Relaxed structures from a DFT study of the Nb adatom on Nb/Si-terminated C40 NbSi2(11-20)

They can include metastable forms and reference structures, such as a clean host or a free molecule. Learned potentials proposed many of the starting structures, and made any amorphous part.

A slab (Nb49Si96), relaxed in r2SCAN with the first 48 atoms held:
145
Lattice="13.1637 -8.3039 0 13.1637 8.3039 0 0 0 23" pbc="T T F"
Si 12.067 -5.468 6.5
Si 5.485 -2.836 6.5
Si 12.067 -2.836 6.5
Si 18.649 -2.836 6.5
Nb 5.485 0 6.5
Nb 12.067 0 6.5
Nb 18.649 0 6.5
Nb 25.23 0 6.5
Si 5.485 2.836 6.5
Si 12.067 2.836 6.5
Si 18.649 2.836 6.5
Si 12.067 5.468 6.5
Si 9.873 -4.81 7.64
Si 16.455 -4.81 7.64
Si 7.679 -3.494 7.64
Si 14.261 -3.494 7.64
Si 9.873 3.494 7.64
Si 16.455 3.494 7.64
Si 7.679 4.81 7.64
Si 14.261 4.81 7.64
Nb 14.261 -6.228 7.699
Nb 3.291 -2.076 7.699
Nb 9.873 -2.076 7.699
Nb 16.455 -2.076 7.699
Nb 7.679 2.076 7.699
Nb 14.261 2.076 7.699
Nb 20.843 2.076 7.699
Nb 9.873 6.228 7.699
Si 1.097 -0.658 7.757
Si 7.679 -0.658 7.757
Si 14.261 -0.658 7.757
Si 20.843 -0.658 7.757
Si 3.291 0.658 7.757
Si 9.873 0.658 7.757
Si 16.455 0.658 7.757
Si 23.036 0.658 7.757
Si 12.067 -6.988 8.897
Nb 12.067 -4.152 8.897
Nb 18.649 -4.152 8.897
Si 5.485 -1.316 8.897
Si 12.067 -1.316 8.897
Si 18.649 -1.316 8.897
Si 5.485 1.316 8.897
Si 12.067 1.316 8.897
Si 18.649 1.316 8.897
Nb 12.067 4.152 8.897
Nb 18.649 4.152 8.897
Si 12.067 6.988 8.897
Si 3.292 -0.661 9.986
Si 9.876 -0.661 9.983
Si 16.456 -0.664 9.988
Si 23.047 -0.661 9.986
Si 1.091 0.664 9.986
Si 7.672 0.662 9.982
Si 14.258 0.661 9.987
Si 20.838 0.656 9.984
Nb 9.875 -6.228 10.092
Si 7.693 -4.822 10.084
Si 14.273 -4.824 10.101
Si 9.858 -3.49 10.09
Si 16.437 -3.492 10.093
Nb 7.676 -2.081 10.089
Nb 14.251 -2.076 10.092
Nb 20.849 -2.078 10.068
Nb 3.294 2.074 10.105
Nb 9.879 2.078 10.088
Nb 16.46 2.081 10.082
Si 7.693 3.482 10.078
Si 14.274 3.486 10.089
Si 9.864 4.817 10.087
Si 16.44 4.82 10.082
Nb 14.257 6.226 10.092
Si 12.061 -5.47 11.323
Si 12.072 -2.852 11.323
Si 5.498 -2.842 11.318
Si 18.656 -2.825 11.265
Nb 5.479 0.003 11.311
Nb 12.062 0.002 11.313
Nb 18.642 0.004 11.323
Nb 25.236 -0.002 11.322
Si 12.055 2.847 11.32
Si 18.637 2.841 11.314
Si 5.466 2.853 11.291
Si 12.081 5.462 11.317
Si 9.864 -4.818 12.43
Si 7.687 -3.51 12.417
Si 14.275 -3.473 12.432
Nb 16.439 -2.052 12.429
Si 9.858 3.483 12.432
Si 16.446 3.503 12.413
Si 7.726 4.819 12.369
Si 14.268 4.811 12.427
Nb 16.44 6.234 12.445
Nb 14.272 -6.215 12.501
Si 16.451 -4.767 12.537
Nb 9.845 -2.078 12.458
Si 7.677 -0.662 12.517
Si 20.854 -0.67 12.521
Si 14.259 -0.65 12.538
Si 3.294 0.673 12.541
Si 9.864 0.661 12.532
Si 16.453 0.662 12.532
Si 23.037 0.651 12.536
Nb 7.672 2.076 12.458
Nb 14.278 2.073 12.467
Nb 20.851 2.06 12.459
Nb 9.87 6.222 12.466
Si 1.105 -0.645 12.552
Nb 18.761 -4.1 13.597
Si 12.099 -6.933 13.747
Nb 12.077 -4.166 13.679
Si 12.014 -1.394 13.711
Si 18.602 -1.385 13.746
Si 12.085 1.405 13.732
Nb 18.649 4.145 13.677
Nb 12.062 4.164 13.683
Si 12.041 6.929 13.744
Si 5.445 -1.4 13.76
Si 5.517 1.377 13.775
Si 18.675 1.367 13.758
Nb 7.746 -2.083 14.734
Nb 20.869 -2.103 14.73
Si 7.681 0.591 14.735
Nb 16.401 2.086 14.731
Nb 16.442 -6.234 14.82
Si 7.712 -4.839 14.841
Si 9.846 -3.496 14.842
Nb 14.227 -2.067 14.764
Si 3.292 -0.643 14.754
Si 9.885 -0.608 14.769
Si 23.014 -0.632 14.754
Si 1.105 0.587 14.794
Si 14.233 0.633 14.769
Si 20.836 0.597 14.753
Nb 9.823 2.062 14.759
Nb 22.975 2.057 14.753
Si 14.289 3.475 14.839
Si 16.424 4.836 14.837
Nb 14.31 6.222 14.756
Si 14.44 -4.656 14.851
Si 16.421 -0.578 14.858
Si 7.657 3.372 14.914
Si 9.824 4.819 14.858
Nb 16.701 -3.184 15.093
Si 5.364 3.033 15.925
